Relaxed structures from a DFT study of the ligand transfer F* + AlCl(CH3)2 → CH3* + AlFCl(CH3), which hands CH3 to the added Al atom (originally bonded to 5 F) on α-AlF3(01-12) with one added AlF3 unit

They can include metastable forms and reference structures, such as a clean host or a free molecule. Learned potentials proposed many of the starting structures, and made any amorphous part.

A slab (50 Al, 2 C, 1 Cl, 147 F and 6 H atoms), relaxed in r2SCAN+rVV10 with the first 56 atoms held:
206
Lattice="13.872 0 0 0.5614 13.8607 0 0 0 30" pbc="T T F"
F 6.68 0.451 6
F 13.616 0.451 6.001
F 3.353 3.916 6
F 10.285 3.914 6.001
F 6.958 7.379 6.001
F 13.898 7.383 6
F 3.633 10.847 6
F 10.57 10.849 6
F 1.965 0.369 7.363
F 8.901 0.369 7.363
F 3.991 1.794 7.396
F 10.927 1.794 7.397
F 5.574 3.834 7.363
F 12.509 3.834 7.362
F 0.663 5.26 7.395
F 7.6 5.259 7.396
F 2.246 7.3 7.363
F 9.181 7.299 7.362
F 4.272 8.725 7.396
F 11.207 8.725 7.395
F 5.854 10.765 7.363
F 12.791 10.765 7.363
F 0.944 12.19 7.396
F 7.88 12.19 7.396
Al 0.153 0.141 7.579
Al 7.089 0.141 7.579
Al 3.762 3.606 7.579
Al 10.697 3.606 7.58
Al 0.434 7.072 7.579
Al 7.37 7.071 7.579
Al 4.042 10.536 7.579
Al 10.978 10.537 7.579
Al 3.605 0.18 7.966
Al 10.541 0.18 7.967
Al 0.277 3.646 7.966
Al 7.214 3.645 7.967
Al 3.886 7.111 7.966
Al 10.822 7.111 7.965
Al 0.559 10.576 7.966
Al 7.494 10.576 7.966
F 6.93 1.913 8.076
F 13.866 1.913 8.076
F 2.002 3.298 8.083
F 8.938 3.297 8.086
F 3.603 5.378 8.076
F 10.539 5.378 8.075
F 5.611 6.763 8.085
F 12.546 6.763 8.082
F 7.211 8.843 8.075
F 14.147 8.843 8.077
F 2.283 10.227 8.084
F 9.219 10.228 8.083
F 3.883 12.308 8.076
F 10.819 12.308 8.077
F 5.891 13.693 8.084
F 12.827 13.693 8.084
F 11.04 3.349 9.426
F 0.814 6.844 9.401
F 4.414 10.254 9.419
F 11.351 10.276 9.428
F 8.044 13.729 9.417
F 4.089 3.345 9.457
F 7.719 6.823 9.47
F 1.082 13.786 9.462
F 3.289 0.623 9.602
F 10.248 0.609 9.623
F 13.887 4.013 9.613
F 6.943 4.068 9.617
F 3.584 7.531 9.615
F 10.503 7.536 9.611
F 7.179 10.977 9.621
F 14.117 10.957 9.623
F 5.474 0.593 10.84
F 4.558 12.389 10.828
F 12.407 0.62 10.937
F 7.655 2.001 10.884
F 4.267 5.46 10.881
F 11.211 5.485 10.889
F 5.731 7.516 10.946
F 12.656 7.591 10.88
F 2.398 10.974 10.889
F 9.336 11 10.88
F 11.5 12.419 10.887
F 9.075 4.081 10.977
F 0.946 8.94 10.96
F 7.864 8.932 10.969
Al 7.222 0.27 11.132
F 0.686 2.025 11.097
F 2.127 4.054 11.095
Al 0.531 7.217 11.123
Al 4.15 10.656 11.134
Al 11.088 10.68 11.147
Al 0.282 0.256 11.222
Al 3.91 3.722 11.21
Al 10.815 3.745 11.155
Al 7.475 7.187 11.238
Al 3.758 0.256 11.299
Al 4.006 7.19 11.347
Al 10.944 7.224 11.346
Al 10.69 0.287 11.364
Al 7.358 3.724 11.352
Al 0.371 3.779 11.35
F 13.941 5.543 11.43
Al 0.684 10.667 11.379
Al 7.622 10.671 11.36
F 5.64 3.331 11.547
F 12.508 3.372 11.52
F 3.513 2.004 11.643
F 10.404 2.049 11.634
F 7.081 5.463 11.644
F 2.244 6.858 11.576
F 9.208 6.86 11.613
F 3.757 8.962 11.611
F 10.677 8.986 11.614
F 12.799 10.342 11.63
F 5.863 10.358 11.621
F 7.374 12.444 11.605
F 14.3 12.405 11.581
F 2.584 13.77 11.591
F 9.493 13.804 11.619
F 6.888 0.742 12.88
F 3.879 4.177 12.949
F 10.677 4.212 12.947
F 14.104 7.497 12.916
F 3.831 11.137 12.873
F 10.792 11.172 12.883
F 13.884 0.496 12.977
F 7.218 7.542 13.002
F 4.789 13.748 12.989
F 11.079 0.019 13.085
F 7.691 3.418 13.105
F 0.378 3.933 13.112
F 4.351 6.916 13.055
F 11.335 6.945 13.057
F 1.052 10.428 13.119
F 8.018 10.452 13.074
F 2.196 0.641 14.244
F 4.335 2.038 14.306
F 2.333 7.501 14.343
F 11.468 9.104 14.336
F 9.058 0.653 14.382
F 11.239 2.183 14.4
F 9.312 7.591 14.392
F 4.51 9.049 14.394
F 5.97 11.061 14.418
F 8.157 12.54 14.424
Al 7.326 0.398 14.517
F 2.223 3.403 14.47
F 7.835 5.512 14.486
Al 4.243 10.779 14.514
Al 11.182 10.833 14.536
F 12.932 11.047 14.52
Al 10.932 3.901 14.633
Al 0.614 7.32 14.595
F 1.27 12.511 14.6
Al 3.915 0.333 14.72
Al 0.437 0.396 14.731
F 13.924 2.134 14.68
Al 3.968 3.779 14.7
F 5.737 4.035 14.73
Al 7.579 7.297 14.776
Al 10.841 0.417 14.905
Al 0.538 3.807 14.897
Al 7.507 3.803 14.9
Al 4.095 7.278 14.868
Al 11.038 7.386 14.876
Al 7.749 10.783 14.906
F 0.892 5.585 15.015
F 7.359 9.044 15.044
Al 0.829 10.781 14.991
F 5.675 0.076 15.116
F 9.294 3.518 15.134
F 12.632 4.137 15.142
F 3.721 5.488 15.094
F 10.695 5.575 15.125
F 5.847 6.951 15.054
F 12.83 7.017 15.066
F 2.639 10.459 15.136
F 9.559 10.487 15.107
F 4.113 12.465 15.117
F 11.041 12.484 15.142
F 12.605 0.091 15.17
F 7.204 2.022 15.199
F 0.513 8.964 15.154
F 1.07 0.823 16.41
F 3.505 0.836 16.382
F 3.594 3.252 16.408
F 3.741 7.714 16.44
F 10.477 0.9 16.461
F 10.884 7.859 16.464
F 7.463 11.227 16.486
F 1.053 3.373 16.573
F 7.373 4.11 16.631
F 0.558 11.083 16.602
Al 2.298 2.068 16.98
Cl 8.01 7.072 17.033
H 4.768 5.805 17.693
Al 7.239 5.189 18.102
C 5.35 5.338 18.492
F 2.363 2.036 18.606
H 4.909 4.359 18.702
H 9.651 4.668 18.763
C 8.689 4.691 19.284
H 5.188 5.95 19.384
H 8.54 3.708 19.741
H 8.796 5.408 20.104

A slab (50 Al, 2 C, 1 Cl, 147 F and 6 H atoms), relaxed in r2SCAN+rVV10 with the first 56 atoms held:
206
Lattice="13.872 0 0 0.5614 13.8607 0 0 0 30" pbc="T T F"
F 6.68 0.451 6
F 13.616 0.451 6.001
F 3.353 3.916 6
F 10.285 3.914 6.001
F 6.958 7.379 6.001
F 13.898 7.383 6
F 3.633 10.847 6
F 10.57 10.849 6
F 1.965 0.369 7.363
F 8.901 0.369 7.363
F 3.991 1.794 7.396
F 10.927 1.794 7.397
F 5.574 3.834 7.363
F 12.509 3.834 7.362
F 0.663 5.26 7.395
F 7.6 5.259 7.396
F 2.246 7.3 7.363
F 9.181 7.299 7.362
F 4.272 8.725 7.396
F 11.207 8.725 7.395
F 5.854 10.765 7.363
F 12.791 10.765 7.363
F 0.944 12.19 7.396
F 7.88 12.19 7.396
Al 0.153 0.141 7.579
Al 7.089 0.141 7.579
Al 3.762 3.606 7.579
Al 10.697 3.606 7.58
Al 0.434 7.072 7.579
Al 7.37 7.071 7.579
Al 4.042 10.536 7.579
Al 10.978 10.537 7.579
Al 3.605 0.18 7.966
Al 10.541 0.18 7.967
Al 0.277 3.646 7.966
Al 7.214 3.645 7.967
Al 3.886 7.111 7.966
Al 10.822 7.111 7.965
Al 0.559 10.576 7.966
Al 7.494 10.576 7.966
F 6.93 1.913 8.076
F 13.866 1.913 8.076
F 2.002 3.298 8.083
F 8.938 3.297 8.086
F 3.603 5.378 8.076
F 10.539 5.378 8.075
F 5.611 6.763 8.085
F 12.546 6.763 8.082
F 7.211 8.843 8.075
F 14.147 8.843 8.077
F 2.283 10.227 8.084
F 9.219 10.228 8.083
F 3.883 12.308 8.076
F 10.819 12.308 8.077
F 5.891 13.693 8.084
F 12.827 13.693 8.084
F 11.038 3.35 9.421
F 0.814 6.838 9.404
F 7.737 6.806 9.427
F 4.422 10.248 9.412
F 8.041 13.737 9.424
F 4.088 3.348 9.458
F 11.331 10.298 9.475
F 1.086 13.78 9.459
F 3.288 0.623 9.601
F 10.251 0.585 9.626
F 13.887 4.018 9.611
F 6.947 4.063 9.624
F 3.558 7.529 9.613
F 10.499 7.536 9.612
F 7.202 10.997 9.622
F 14.112 10.965 9.615
F 5.472 0.595 10.841
F 4.561 12.388 10.826
F 12.412 0.609 10.929
F 7.648 2.012 10.909
F 4.258 5.465 10.883
F 11.2 5.488 10.885
F 5.716 7.518 10.87
F 12.656 7.586 10.882
F 0.963 8.931 10.942
F 7.865 8.943 10.9
F 2.408 10.969 10.864
F 9.069 4.093 10.978
F 9.349 11.007 10.974
F 11.505 12.407 10.955
Al 7.221 0.276 11.144
F 0.684 2.02 11.1
Al 10.809 3.742 11.149
F 2.121 4.053 11.081
Al 0.529 7.214 11.124
Al 7.467 7.2 11.145
Al 4.157 10.655 11.122
Al 0.283 0.25 11.216
Al 3.904 3.723 11.212
Al 11.103 10.673 11.246
Al 3.76 0.258 11.298
Al 0.368 3.776 11.348
Al 4.002 7.19 11.342
Al 10.939 7.221 11.346
Al 0.693 10.659 11.343
Al 10.689 0.283 11.37
Al 7.355 3.738 11.384
F 13.942 5.544 11.441
Al 7.627 10.676 11.365
F 12.508 3.371 11.507
F 3.511 2.004 11.644
F 10.4 2.048 11.612
F 5.631 3.354 11.559
F 7.074 5.5 11.623
F 2.243 6.862 11.598
F 9.183 6.88 11.608
F 3.762 8.961 11.611
F 10.678 8.967 11.634
F 12.836 10.31 11.635
F 5.863 10.35 11.606
F 7.366 12.443 11.618
F 14.318 12.391 11.583
F 2.586 13.767 11.586
F 9.49 13.808 11.625
F 6.878 0.743 12.886
F 3.839 4.188 12.946
F 10.685 4.195 12.928
F 14.092 7.513 12.927
F 7.123 7.644 12.884
F 3.828 11.132 12.868
F 13.889 0.475 12.975
F 10.896 11.075 13.01
F 4.785 13.743 12.988
F 11.091 0.057 13.078
F 7.682 3.494 13.132
F 0.38 3.928 13.109
F 4.38 6.927 13.061
F 11.331 6.933 13.056
F 1.119 10.404 13.084
F 7.958 10.392 13.085
F 2.195 0.63 14.237
F 4.318 2.042 14.303
F 9.265 7.598 14.34
F 9.05 0.677 14.389
F 11.255 2.174 14.386
F 2.323 7.497 14.352
F 4.5 9.045 14.389
F 11.467 9.048 14.407
F 5.974 11.021 14.415
F 8.131 12.547 14.424
Al 7.321 0.417 14.527
F 2.217 3.418 14.486
F 7.836 5.607 14.512
Al 7.532 7.342 14.538
Al 4.252 10.778 14.504
F 13.015 11.056 14.492
Al 10.917 3.878 14.618
Al 0.597 7.316 14.602
F 1.292 12.499 14.63
Al 3.918 0.337 14.718
Al 0.438 0.403 14.722
F 13.924 2.132 14.666
Al 3.973 3.785 14.702
F 5.719 4.06 14.667
Al 11.231 10.792 14.787
Al 10.835 0.425 14.892
Al 0.526 3.805 14.897
Al 4.096 7.275 14.881
Al 11.007 7.356 14.875
Al 0.861 10.763 14.87
Al 7.748 10.784 14.916
Al 7.485 3.846 15.013
F 0.873 5.588 15.015
F 5.662 0.074 15.118
F 9.291 3.511 15.108
F 12.624 4.13 15.136
F 3.732 5.504 15.103
F 10.686 5.556 15.057
F 5.892 7.002 15.105
F 12.82 7.044 15.123
F 2.64 10.455 15.14
F 9.497 10.474 15.06
F 4.117 12.454 15.113
F 11.023 12.536 15.072
F 12.618 0.074 15.161
F 7.174 2.03 15.197
F 0.531 8.982 15.167
F 7.394 8.979 15.156
F 1.067 0.815 16.398
F 3.494 0.832 16.378
F 3.584 3.257 16.415
F 3.741 7.737 16.444
F 10.524 0.909 16.461
F 10.65 7.645 16.473
F 7.412 11.22 16.489
F 1.034 3.366 16.575
F 7.348 4.228 16.625
F 0.654 11.077 16.591
Al 2.294 2.071 16.977
Cl 11.574 10.459 17.053
H 12.848 13.635 17.864
Al 13.496 11.153 18.101
F 2.321 2.001 18.603
H 14.109 8.723 18.599
C 13.376 13.018 18.595
H 14.366 13.457 18.753
C 14.052 9.647 19.183
H 12.836 13.128 19.541
H 1.164 9.808 19.632
H 13.355 9.457 20.003

A slab (49 Al, 1 C, 146 F and 3 H atoms), relaxed in r2SCAN+rVV10 with the first 56 atoms held:
199
Lattice="13.872 0 0 0.5614 13.8607 0 0 0 30" pbc="T T F"
F 6.68 0.451 6
F 13.616 0.451 6.001
F 3.353 3.916 6
F 10.285 3.914 6.001
F 6.958 7.379 6.001
F 13.898 7.383 6
F 3.633 10.847 6
F 10.57 10.849 6
F 1.965 0.369 7.363
F 8.901 0.369 7.363
F 3.991 1.794 7.396
F 10.927 1.794 7.397
F 5.574 3.834 7.363
F 12.509 3.834 7.362
F 0.663 5.26 7.395
F 7.6 5.259 7.396
F 2.246 7.3 7.363
F 9.181 7.299 7.362
F 4.272 8.725 7.396
F 11.207 8.725 7.395
F 5.854 10.765 7.363
F 12.791 10.765 7.363
F 0.944 12.19 7.396
F 7.88 12.19 7.396
Al 0.153 0.141 7.579
Al 7.089 0.141 7.579
Al 3.762 3.606 7.579
Al 10.697 3.606 7.58
Al 0.434 7.072 7.579
Al 7.37 7.071 7.579
Al 4.042 10.536 7.579
Al 10.978 10.537 7.579
Al 3.605 0.18 7.966
Al 10.541 0.18 7.967
Al 0.277 3.646 7.966
Al 7.214 3.645 7.967
Al 3.886 7.111 7.966
Al 10.822 7.111 7.965
Al 0.559 10.576 7.966
Al 7.494 10.576 7.966
F 6.93 1.913 8.076
F 13.866 1.913 8.076
F 2.002 3.298 8.083
F 8.938 3.297 8.086
F 3.603 5.378 8.076
F 10.539 5.378 8.075
F 5.611 6.763 8.085
F 12.546 6.763 8.082
F 7.211 8.843 8.075
F 14.147 8.843 8.077
F 2.283 10.227 8.084
F 9.219 10.228 8.083
F 3.883 12.308 8.076
F 10.819 12.308 8.077
F 5.891 13.693 8.084
F 12.827 13.693 8.084
F 11.035 3.353 9.426
F 0.812 6.846 9.406
F 7.741 6.805 9.427
F 4.417 10.25 9.418
F 11.349 10.275 9.431
F 8.043 13.734 9.424
F 4.088 3.347 9.458
F 1.081 13.785 9.462
F 3.294 0.619 9.604
F 10.252 0.602 9.624
F 13.892 4.011 9.613
F 6.956 4.063 9.625
F 3.562 7.528 9.613
F 10.497 7.538 9.612
F 14.118 10.949 9.625
F 7.182 10.993 9.619
F 5.478 0.588 10.847
F 4.564 12.383 10.831
F 12.408 0.614 10.941
F 7.656 2.008 10.911
F 4.264 5.462 10.88
F 11.199 5.493 10.895
F 5.721 7.515 10.871
F 12.652 7.59 10.886
F 7.867 8.941 10.902
F 2.404 10.965 10.891
F 9.339 10.999 10.895
F 11.503 12.414 10.894
F 9.075 4.091 10.99
F 0.947 8.934 10.968
Al 7.225 0.273 11.143
F 0.688 2.021 11.103
F 2.124 4.053 11.093
Al 0.531 7.213 11.129
Al 7.467 7.197 11.145
Al 4.155 10.653 11.133
Al 11.093 10.68 11.15
Al 0.285 0.252 11.225
Al 3.907 3.72 11.216
Al 10.813 3.742 11.158
Al 3.762 0.253 11.304
Al 4.006 7.185 11.344
Al 10.94 7.227 11.345
Al 10.692 0.285 11.369
Al 7.359 3.733 11.386
Al 0.371 3.775 11.354
F 13.939 5.541 11.429
Al 0.688 10.662 11.381
Al 7.625 10.672 11.359
F 12.508 3.368 11.504
F 3.515 2.001 11.642
F 10.403 2.046 11.633
F 5.638 3.345 11.551
F 7.08 5.498 11.627
F 2.246 6.859 11.594
F 9.186 6.888 11.611
F 3.768 8.955 11.612
F 10.675 8.987 11.617
F 5.871 10.346 11.619
F 12.802 10.336 11.634
F 7.381 12.436 11.621
F 14.304 12.397 11.578
F 2.587 13.763 11.586
F 9.497 13.798 11.62
F 6.897 0.733 12.889
F 3.861 4.184 12.946
F 10.698 4.205 12.942
F 14.092 7.488 12.926
F 7.136 7.649 12.887
F 3.845 11.125 12.876
F 10.792 11.155 12.893
F 13.887 0.481 12.978
F 4.792 13.74 12.99
F 11.073 0.006 13.089
F 7.686 3.485 13.133
F 0.363 3.936 13.115
F 4.394 6.921 13.058
F 11.318 6.965 13.064
F 1.063 10.42 13.119
F 8.002 10.396 13.088
F 2.199 0.625 14.235
F 4.325 2.034 14.298
F 2.334 7.482 14.345
F 9.062 0.623 14.409
F 11.238 2.165 14.393
F 9.273 7.59 14.372
F 4.504 9.034 14.392
F 11.446 9.095 14.405
F 5.982 10.997 14.442
F 8.136 12.528 14.429
Al 7.324 0.405 14.534
F 2.22 3.431 14.466
F 7.839 5.601 14.506
Al 7.534 7.334 14.539
Al 4.242 10.769 14.52
Al 11.186 10.835 14.546
F 12.936 11.028 14.5
Al 10.924 3.881 14.631
Al 0.608 7.313 14.603
F 1.275 12.499 14.599
Al 3.913 0.336 14.725
Al 0.446 0.392 14.736
F 13.927 2.126 14.668
Al 3.972 3.773 14.707
F 5.726 4.045 14.673
Al 10.847 0.413 14.916
Al 0.536 3.796 14.905
Al 4.097 7.27 14.882
Al 11.019 7.363 14.886
Al 7.755 10.776 14.927
Al 7.487 3.84 15.015
F 0.866 5.588 15.025
Al 0.832 10.779 14.989
F 5.671 0.068 15.118
F 9.296 3.52 15.113
F 12.622 4.121 15.148
F 3.748 5.499 15.098
F 10.693 5.569 15.091
F 5.902 7.006 15.111
F 12.812 7.045 15.101
F 2.642 10.451 15.146
F 9.555 10.494 15.115
F 4.132 12.449 15.113
F 12.61 0.076 15.161
F 7.2 2.02 15.199
F 0.523 8.959 15.155
F 7.426 8.978 15.158
F 11.055 12.474 15.16
F 1.065 0.803 16.402
F 3.508 0.821 16.382
F 3.591 3.251 16.406
F 3.753 7.721 16.449
F 10.509 0.89 16.477
F 10.718 7.769 16.472
F 7.458 11.207 16.507
F 1.037 3.373 16.572
F 7.359 4.226 16.626
F 0.54 11.075 16.598
Al 2.301 2.053 17.066
C 2.332 1.976 18.975
H 2.451 0.948 19.325
H 1.407 2.359 19.412
H 3.154 2.559 19.395

A molecule (1 Al, 1 C, 1 Cl, 1 F and 3 H atoms), relaxed in r2SCAN+rVV10:
7
pbc="F F F"
F 1.91 0.329 -1.328
Al 0.98 0.115 0.009
Cl 1.99 0.11 1.833
C -0.925 -0.107 -0.119
H -1.264 -0.162 -1.154
H -1.249 -1.013 0.398
H -1.443 0.727 0.362
